Relaxed structures: amorphous Zr50Ta36Hf14 oxide

A learned potential made each cell by melting and quenching, and DFT then relaxed it at 0 K.

A cell of the glass, with its volume free (Hf4O70Ta12Zr16), relaxed in r2SCAN+rVV10:
102
Lattice="10.9423 0 0 0 10.9423 0 0 0 10.9423" pbc="T T T"
O 1.075 1.598 0.061
O 9.25 8.439 0.248
O 8.125 4.482 0.319
O 6.535 8.958 0.311
Ta 4.393 5.064 0.517
O 3.587 3.074 0.617
O 3.803 8.571 0.633
Zr 9.916 6.071 0.677
O 0.864 9.584 0.821
Ta 8.376 10.181 0.753
O 3.266 0.385 0.862
Zr 4.965 10.12 1.089
O 9.554 0.62 1.3
Zr 6.577 7.261 1.407
Zr 1.925 8.029 1.379
O 6.864 0.241 1.504
O 1.348 3.374 1.71
O 3.252 6.017 1.817
Ta 2.681 1.826 1.889
O 9.998 4.281 1.903
O 8.273 6.371 1.938
O 5.812 5.321 1.965
O 0.503 6.568 1.972
Hf 10.505 2.236 2.233
O 6.533 2.86 2.246
Hf 7.855 4.332 2.446
O 8.062 9.044 2.453
O 1.18 1.071 2.917
O 5.468 7.676 3.018
O 2.211 9.415 3.052
O 3.986 1.924 3.192
Hf 0.984 4.908 3.178
O 5.083 10.315 3.186
Zr 6.33 1.222 3.261
O 8.818 2.586 3.369
O 2.862 4.391 3.694
Zr 4.361 5.927 3.733
O 0.168 3.312 4.073
O 10.316 10.313 4.068
O 7.873 0.433 4.224
Ta 8.48 9.594 4.16
O 8.758 5.006 4.283
Ta 1.218 10.346 4.268
O 5.456 4.454 4.429
O 3.321 7.639 4.49
Ta 5.018 8.902 4.633
O 0.696 6.201 4.824
O 9.364 7.986 4.785
Zr 4.073 3.172 4.997
O 6.849 9.163 5.06
O 5.48 1.587 5.181
Ta 9.376 3.191 5.204
O 1.983 0.575 5.595
Ta 9.342 6.355 5.686
O 1.39 8.991 5.692
O 3.431 5.596 5.816
O 5.39 7.332 5.832
O 4.203 9.945 5.931
Ta 2.078 6.96 5.977
O 10.222 1.763 6.089
O 7.718 2.956 6.086
O 2.482 3.234 6.272
O 10.122 4.572 6.389
O 7.666 6.369 6.393
Ta 6.343 1.862 6.873
Zr 1.06 2.038 6.947
O 4.973 3.424 6.984
O 7.302 0.264 7.161
Zr 2.633 10.028 7.202
O 10.178 7.029 7.322
O 1.596 5.723 7.513
Ta 6.184 7.107 7.534
O 2.68 7.994 7.529
Zr 3.346 4.567 7.771
O 4.973 0.843 7.996
O 7.593 8.472 8.079
O 1.579 0.601 8.17
O 4.55 6.199 8.175
Hf 10.663 5.218 8.405
O 5.205 8.629 8.437
O 0.823 3.399 8.467
O 9.133 3.905 8.703
Zr 6.437 10.24 8.709
O 6.782 2.479 8.807
O 6.984 5.768 8.755
O 3.199 2.807 8.987
O 10.923 9.631 8.997
Zr 9.398 8.44 9.084
O 2.948 9.749 9.283
Ta 7.504 4.178 9.511
Zr 3.521 7.668 9.525
Zr 4.881 2.076 9.719
O 9.545 6.481 9.662
O 8.232 10.408 9.81
O 3.088 5.156 10.003
Zr 1.309 10.6 10.16
O 5.456 0.246 10.347
Zr 1.658 3.454 10.362
O 5.633 3.909 10.408
O 0.285 4.897 10.445
O 1.773 7.433 10.414
O 5.203 6.633 10.77

A cell of the glass, with its volume free (Hf5O67Ta10Zr16), relaxed in r2SCAN+rVV10:
98
Lattice="10.6779 0 0 0 10.6779 0 0 0 10.6779" pbc="T T T"
O 4.167 3.975 0.173
O 10.666 1.339 0.421
O 3.198 1.336 0.612
O 1.354 3.437 1.04
O 9.158 3.239 1.06
Zr 8.83 5.314 1.082
Zr 7.718 1.831 1.175
O 5.025 6.875 1.164
Ta 0.033 8.741 1.328
Zr 4.259 10.366 1.346
O 1.482 10.009 1.433
O 2.476 5.931 1.509
Ta 5.345 3.98 1.626
O 9.556 7.156 1.636
Zr 1.515 1.383 1.821
O 7.102 4.781 2.145
O 9.193 9.664 2.093
O 5.756 2.237 2.265
O 6.107 9.852 2.257
O 3.388 8.74 2.594
O 3.609 3.394 2.769
O 10.433 5.175 2.777
Ta 3.781 6.892 2.768
Zr 1.587 4.567 2.86
O 4.893 5.311 2.977
O 7.955 1.003 3.138
O 0.737 8.086 3.088
O 3.36 0.649 3.189
O 7.588 7.563 3.244
Ta 7.647 9.453 3.219
O 1.127 2.691 3.47
O 0.756 0.247 3.685
Hf 9.753 6.932 3.809
Ta 4.225 2.143 4.074
O 2.53 6.099 4.099
O 5.053 7.53 4.124
Zr 2.07 9.487 4.065
Hf 6.449 5.931 4.182
O 9.084 2.853 4.55
O 8.394 5.513 4.573
O 9.283 8.633 4.765
O 5.85 1.682 4.941
Ta 7.741 1.483 5.003
Zr 0.235 1.683 5.011
O 7.099 10.038 5.051
O 5.549 4.475 5.293
O 3.757 9.833 5.432
O 3.21 2.551 5.501
O 0.031 5.976 5.454
O 9.323 0.543 5.628
O 1.529 8.508 5.754
Zr 9.247 4.413 5.976
O 6.444 6.734 6.084
Zr 5.361 8.547 6.105
Hf 1.891 6.558 6.201
O 0.316 3.38 6.306
O 1.542 0.966 6.384
O 3.845 7.216 6.546
O 7.782 2.729 6.624
Zr 8.902 9.371 6.586
O 2.86 4.789 6.842
Zr 4.864 5.374 6.943
Zr 2.973 10.422 7.25
Zr 2.016 2.923 7.376
O 7.104 8.745 7.39
O 8.104 4.971 7.647
O 10.547 9.947 7.746
O 4.892 9.823 7.792
O 8.217 0.199 7.94
O 9.458 7.717 7.86
O 1.178 6.626 8.155
O 3.378 1.591 8.251
Ta 7.244 3.214 8.428
O 5.456 3.976 8.351
O 6.193 1.626 8.476
O 5.654 6.635 8.475
Zr 7.641 6.883 8.467
O 2.146 9.198 8.557
O 0.539 1.916 8.712
Ta 0.498 8.338 8.769
Hf 6.578 10.286 8.973
Zr 9.76 0.532 9.222
O 8.953 2.755 9.243
O 1.709 3.952 9.186
O 3.461 6.474 9.516
Zr 4.56 2.22 9.803
O 6.663 8.457 9.912
Ta 4.912 7.535 10.119
Ta 0.091 3.154 10.221
Hf 1.833 5.72 10.211
O 7.814 5.952 10.204
O 10.127 9.392 10.169
O 10.424 5.073 10.357
O 8.027 0.469 10.478
O 5.45 0.508 10.553
O 0.929 7.563 10.578
O 3.945 9.053 10.553
O 6.542 3.105 10.65

A cell of the glass, with its volume free (Hf4O68Ta12Zr15), relaxed in r2SCAN+rVV10:
99
Lattice="10.7711 0 0 0 10.7711 0 0 0 10.7711" pbc="T T T"
Ta 5.217 10.682 0.012
Ta 5.463 3.499 0.149
O 4.532 1.614 0.643
O 6.923 10.424 0.709
O 1.865 0.28 0.837
O 5.422 5.427 0.76
O 7.064 2.997 0.935
O 1.857 6.505 1.236
Zr 2.694 8.62 1.231
O 9.835 9.527 1.388
O 10.27 2.767 1.486
Hf 7.103 6.286 1.456
Zr 2.682 2.245 1.576
O 8.687 5.093 1.663
O 4.431 9.826 1.699
Zr 10.731 0.538 1.757
O 4.234 3.629 1.759
Zr 0.025 5.094 2.1
Hf 3.468 5.489 2.085
O 6.74 8.142 2.092
Ta 8.062 9.74 2.085
O 8.677 0.894 2.177
O 1.831 4.101 2.227
Zr 8.369 2.941 2.499
O 4.011 7.411 2.524
O 1.57 9.032 2.737
O 1.506 1.485 3.045
O 6.461 5.469 3.334
Zr 5.154 8.993 3.435
O 0.111 6.434 3.579
O 8.884 8.534 3.557
O 6.944 10.125 3.627
O 9.758 3.987 3.694
O 10.503 10.712 3.793
O 7.262 2.292 4.013
Zr 0.115 8.508 3.977
O 3.372 5.205 4.068
O 4.512 0.106 4.268
O 4.666 3.011 4.823
Ta 0.783 1.123 4.937
O 6.375 7.827 4.889
O 1.003 3.147 5.002
O 3.753 8.656 5.021
Ta 6.689 5.893 5.104
Ta 2.879 3.636 5.341
O 8.529 6.093 5.301
Zr 7.9 9.18 5.306
Zr 10.437 4.92 5.352
Hf 3.154 6.77 5.484
Ta 6.266 2.226 5.582
O 1.27 7.703 5.564
O 1.627 10.256 5.604
O 2.656 1.611 5.665
O 7.144 0.193 5.934
O 1.773 5.211 5.914
O 9.893 8.984 5.895
Ta 3.66 10.592 5.851
O 6.789 4.085 6.06
O 4.943 5.838 6.141
O 10.156 1.27 6.163
O 4.977 1.174 6.69
O 9.571 4.099 6.863
Ta 0.622 8.71 7.117
O 4.864 9.63 7.124
O 3.472 3.648 7.182
O 7.321 2.066 7.345
O 7.458 8.821 7.33
O 3.178 6.958 7.462
Ta 6.45 0.044 7.822
Zr 7.83 4.062 7.907
O 2.315 9.333 7.897
O 8.005 6.125 8.026
Zr 9.54 1.217 8.116
O 10.764 10.261 8.141
O 0.248 7.319 8.275
O 0.54 2.702 8.36
Zr 4.193 5.358 8.395
O 5.555 6.922 8.596
O 8.13 0.015 8.719
O 2.724 1.072 8.667
Ta 2.389 2.893 8.707
Zr 4.046 8.446 8.658
O 2.07 4.977 8.845
Ta 7.274 7.608 8.817
O 6.181 4.306 9.224
O 5.656 1.073 9.281
O 8.831 2.921 9.267
O 5.927 9.309 9.363
Zr 1.469 10.508 9.634
O 3.931 3.656 9.698
Hf 1.333 6.522 9.885
O 3.416 6.897 9.975
O 10.542 0.976 10.213
O 3.553 9.735 10.185
Zr 10.511 3.17 10.297
O 1.292 8.583 10.437
O 1.791 2.802 10.623
O 7.82 7.309 10.587
O 0.008 5.176 10.721

A cell of the glass, with its volume free (Hf4O70Ta12Zr16), relaxed in r2SCAN+rVV10:
102
Lattice="11.0566 0 0 0 11.0566 0 0 0 11.0566" pbc="T T T"
Ta 1.109 5.426 0.145
O 3.68 2.853 0.155
O 10.839 9.979 0.415
O 0.958 7.245 0.531
O 8.121 3.914 0.674
O 7.357 7.011 0.727
Zr 1.7 9.107 0.793
O 2.352 0.03 0.89
Zr 4.852 7.702 0.887
Ta 3.807 1.127 0.991
O 5.581 0.375 1.126
O 10.933 4.785 1.502
Zr 4.295 4.279 1.674
Hf 9.546 11.038 1.749
O 2.289 4.87 2.04
O 4.883 6.16 2.023
O 10.077 1.903 2.065
O 3.463 8.596 2.057
Zr 9.245 3.889 2.209
O 6.221 8.666 2.264
O 9.127 8.633 2.516
O 3.722 2.296 2.575
Ta 7.755 7.382 2.56
O 7.864 0.053 2.734
O 5.926 3.715 2.777
O 1.249 9.233 2.796
Zr 6.034 10.593 2.949
O 3.846 10.893 3.146
O 8.504 5.682 3.183
O 0.201 6.799 3.402
Ta 1.009 5.183 3.455
O 10.508 10.836 3.532
O 8.352 2.833 3.798
Ta 2.884 9.277 3.854
O 10.744 3.914 3.955
Zr 10.773 1.764 4.113
Zr 10.691 8.743 4.094
O 5.801 1.207 4.288
Ta 6.595 2.975 4.334
O 6.852 7.225 4.3
O 1.636 2.01 4.398
Zr 3.491 1.399 4.557
O 4.034 8.014 4.675
O 2.087 5.458 4.953
O 5.735 9.874 4.95
O 9.295 7.651 5.101
O 1.561 8.345 5.133
O 4.446 3.239 5.279
O 2.576 10.62 5.283
O 6.677 4.551 5.483
Zr 8.356 5.883 5.529
Ta 5.953 8.091 5.791
O 9.906 1.654 5.857
O 4.943 6.227 5.891
O 10.547 9.666 5.939
O 7.195 2.064 6.197
Zr 2.909 6.882 6.174
Hf 6.389 0.196 6.467
O 4.446 1.004 6.543
O 7.43 9.442 6.495
O 8.945 4.221 6.614
Ta 4.943 4.497 6.596
O 7.3 7.038 6.874
Zr 1.352 9.651 6.943
Zr 9.225 8.583 7.112
O 4.634 8.282 7.169
Ta 8.848 2.207 7.298
O 9.814 6.558 7.283
O 3.35 5.123 7.529
O 1.675 0.845 7.61
O 1.932 7.822 7.577
O 0.022 3.669 7.925
O 7.791 0.648 8.084
Ta 3.613 0.713 8.249
O 5.481 10.629 8.245
O 5.595 4.014 8.301
O 10.23 1.276 8.355
Ta 9.738 5.02 8.404
O 10.876 9.486 8.358
O 2.895 10.009 8.366
O 3.03 2.531 8.586
Ta 0.962 2.262 8.844
O 8.696 3.329 8.919
Hf 4.477 8.878 9.089
O 8.499 8.923 9.072
O 8.065 5.7 9.294
Zr 3.705 4.294 9.575
O 5.361 7.072 9.595
Hf 10.145 10.767 9.695
O 10.808 5.628 9.823
Zr 7.316 7.5 9.821
Zr 6.638 0.202 10.015
O 4.236 0.538 10.068
O 6.409 2.089 10.127
O 1.541 3.794 10.058
Zr 7.032 3.934 10.101
O 0.562 1.129 10.257
O 6.025 9.243 10.478
O 3.307 8.543 10.654
O 3.008 5.73 10.783
O 8.529 0.121 10.908
O 5.324 4.615 10.914

A cell of the glass, with its volume free (Hf5O67Ta10Zr16), relaxed in r2SCAN+rVV10:
98
Lattice="10.7714 0 0 0 10.7714 0 0 0 10.7714" pbc="T T T"
O 10.112 0.5 0.092
O 0.42 6.062 0.059
Ta 6.523 7.2 0.247
Hf 8.822 9.587 0.227
O 10.639 3.364 0.538
Zr 3.79 5.074 0.601
O 4.744 6.897 0.699
O 4.662 1.429 0.799
O 5.565 4.145 0.799
O 7.685 0.598 0.942
O 6.827 8.96 0.973
O 1.815 9.454 1.023
Ta 1.308 7.443 1.08
Zr 9.108 2.045 1.157
Hf 1.327 3.058 1.902
O 2.447 6.127 1.88
O 8.18 3.644 1.981
O 2.16 1.252 2.12
O 6.901 6.255 2.069
O 9.109 9.552 2.283
O 3.32 3.594 2.362
Ta 6.527 4.271 2.386
O 0.397 8.084 2.611
Hf 7.193 10.428 2.603
Zr 0.862 10.458 2.57
Zr 4.098 1.485 2.703
O 10.547 1.74 2.709
O 5.803 2.663 3.27
O 4.729 5.451 3.39
O 5.327 10.681 3.407
O 1.137 4.264 3.468
O 2.395 9.906 3.641
O 8.05 1.033 3.794
Ta 2.847 5.031 3.859
O 7.046 8.758 3.911
Zr 6.23 6.788 4.019
Zr 9.526 8.325 4.031
O 8.959 6.393 4.078
O 6.967 4.691 4.3
O 10.526 10.331 4.32
O 2.277 6.711 4.459
O 3.598 1.815 4.715
O 4.645 8.028 4.662
Zr 9.866 1.404 4.865
Zr 6.623 2.539 5.188
Hf 2.58 8.681 5.187
Ta 5.59 9.663 5.188
O 8.655 3.168 5.333
O 0.983 1.937 5.494
Ta 8.567 5.147 5.541
O 0.534 7.984 5.451
O 2.851 4.637 5.753
O 7.184 6.664 5.774
O 8.9 8.919 5.794
O 6.366 0.592 5.856
O 3.921 10.234 5.859
Ta 2.557 1.141 6.1
O 10.315 5.305 6.141
O 1.583 10.19 6.319
O 5.434 3.46 6.382
Zr 1.323 6.162 6.471
O 9.581 0.572 6.742
O 6.271 8.959 6.845
Zr 10.516 9.329 6.836
O 2.832 7.503 6.952
O 7.726 4.857 7.33
O 4.95 6.092 7.399
O 3.135 2.113 7.624
Zr 3.976 4.297 7.586
O 7.622 1.936 7.834
Zr 6.823 6.838 7.769
Zr 6.837 10.76 7.832
O 0.418 7.519 8.038
O 1.722 4.872 8.121
O 8.651 7.609 8.159
O 0.264 10.354 8.61
O 0.277 2.576 8.674
O 3.132 9.495 8.696
Zr 9.593 1.197 8.764
Zr 3.809 7.516 8.754
O 5.336 0.292 8.943
Hf 7.175 3.685 8.919
O 5.185 3.242 9.042
O 9.809 5.081 9.067
O 8.303 10.265 9.118
O 5.813 7.96 9.281
O 3.74 5.5 9.434
Ta 9.928 6.966 9.397
Ta 0.655 4.128 9.588
Zr 4.065 1.54 9.705
O 6.94 5.679 9.69
Ta 1.675 9.791 9.814
O 8.48 2.658 10.033
O 2.244 0.765 10.135
O 2.382 7.739 10.224
O 10.689 8.585 10.476
O 2.257 3.722 10.746
O 8.557 7.5 10.744

A cell of the glass, with its volume free (Hf4O68Ta12Zr15), relaxed in r2SCAN+rVV10:
99
Lattice="10.9017 0 0 0 10.9017 0 0 0 10.9017" pbc="T T T"
O 5.636 10.537 0.13
O 4.143 1.869 0.163
O 9.553 2.181 0.245
O 3.559 4.373 0.203
O 8.196 9.529 0.267
O 8.136 4.71 0.441
O 1.08 5.644 0.378
O 6.451 7.089 0.5
O 0.888 8.493 0.467
O 10.275 10.724 0.583
Zr 0.521 1.566 0.829
Ta 7.691 2.837 0.831
O 3.516 7.09 0.826
Zr 3.669 10.865 0.872
Zr 9.945 8.687 1.094
O 7.656 0.866 1.185
O 5.917 3.27 1.162
Ta 7.878 6.374 1.579
Ta 4.003 3.255 1.694
O 4.93 8.876 1.706
Zr 6.909 9.976 1.894
O 0.415 3.404 2.025
O 2.705 1.815 2.136
O 9.847 6.196 2.082
Ta 0.593 5.295 2.224
O 2.617 9.866 2.313
O 8.067 8.149 2.418
Ta 3.393 7.974 2.633
O 8.202 2.917 2.722
O 1.71 6.899 2.713
O 2.703 4.39 2.756
O 0.204 0.931 2.881
O 7.088 5.462 2.968
O 10.651 8.966 3.108
O 5.561 0.04 3.243
O 8.385 10.541 3.246
O 4.982 3.506 3.437
O 4.413 6.784 3.618
Zr 1.286 10.295 3.823
Zr 1.427 2.716 3.864
Zr 9.236 1.458 3.958
Hf 6.996 3.868 4.227
O 0.385 5.25 4.165
O 2.523 8.588 4.359
Zr 4.05 5.013 4.544
Zr 0.806 7.4 4.619
O 10.564 2.711 4.667
Zr 9.025 9.164 4.679
O 2 0.936 4.85
O 7.155 1.82 4.891
O 9.64 7.199 4.924
Ta 5.951 0.373 5.068
O 2.562 3.767 5.273
O 6.941 9.483 5.282
O 8.416 4.36 5.439
O 9.46 0.183 5.484
O 0.337 9.323 5.515
O 4.352 1.048 5.64
O 5.765 4.682 5.638
Hf 9.884 5.47 6.034
O 1.005 6.461 6.341
O 3.701 5.868 6.432
Zr 2.646 0.934 6.912
Hf 2.032 4.823 6.938
O 8.901 9.014 6.886
O 0.567 1.239 6.976
O 0.126 4.094 6.987
O 6.43 7.377 7.027
O 5.988 10.744 7.097
Ta 7.06 9.089 7.311
Zr 10.586 10.365 7.306
Zr 5.492 5.558 7.586
O 2.284 2.77 7.701
O 9.415 6.322 7.784
O 1.864 10.167 7.895
O 4.83 3.873 8.408
Zr 0.127 2.664 8.484
O 4.016 1.102 8.567
O 7.097 5.374 8.847
O 7.781 10.463 8.812
O 9.92 0.97 8.872
O 2.352 4.841 8.918
O 5.865 8.974 9.016
O 10.617 9.377 9.112
Zr 5.856 0.445 9.153
O 1.931 7.505 9.19
O 9.768 4.06 9.275
Hf 3.419 2.979 9.433
Ta 8.822 5.647 9.416
O 4.497 6.656 9.404
Ta 1.503 9.316 9.737
O 7.231 1.816 9.913
O 1.344 2.59 10.128
Ta 8.727 0.36 10.343
Ta 2.59 6.131 10.292
O 3.51 9.328 10.335
Ta 5.077 8.103 10.513
O 1.838 0.124 10.817
O 9.098 7.058 10.757
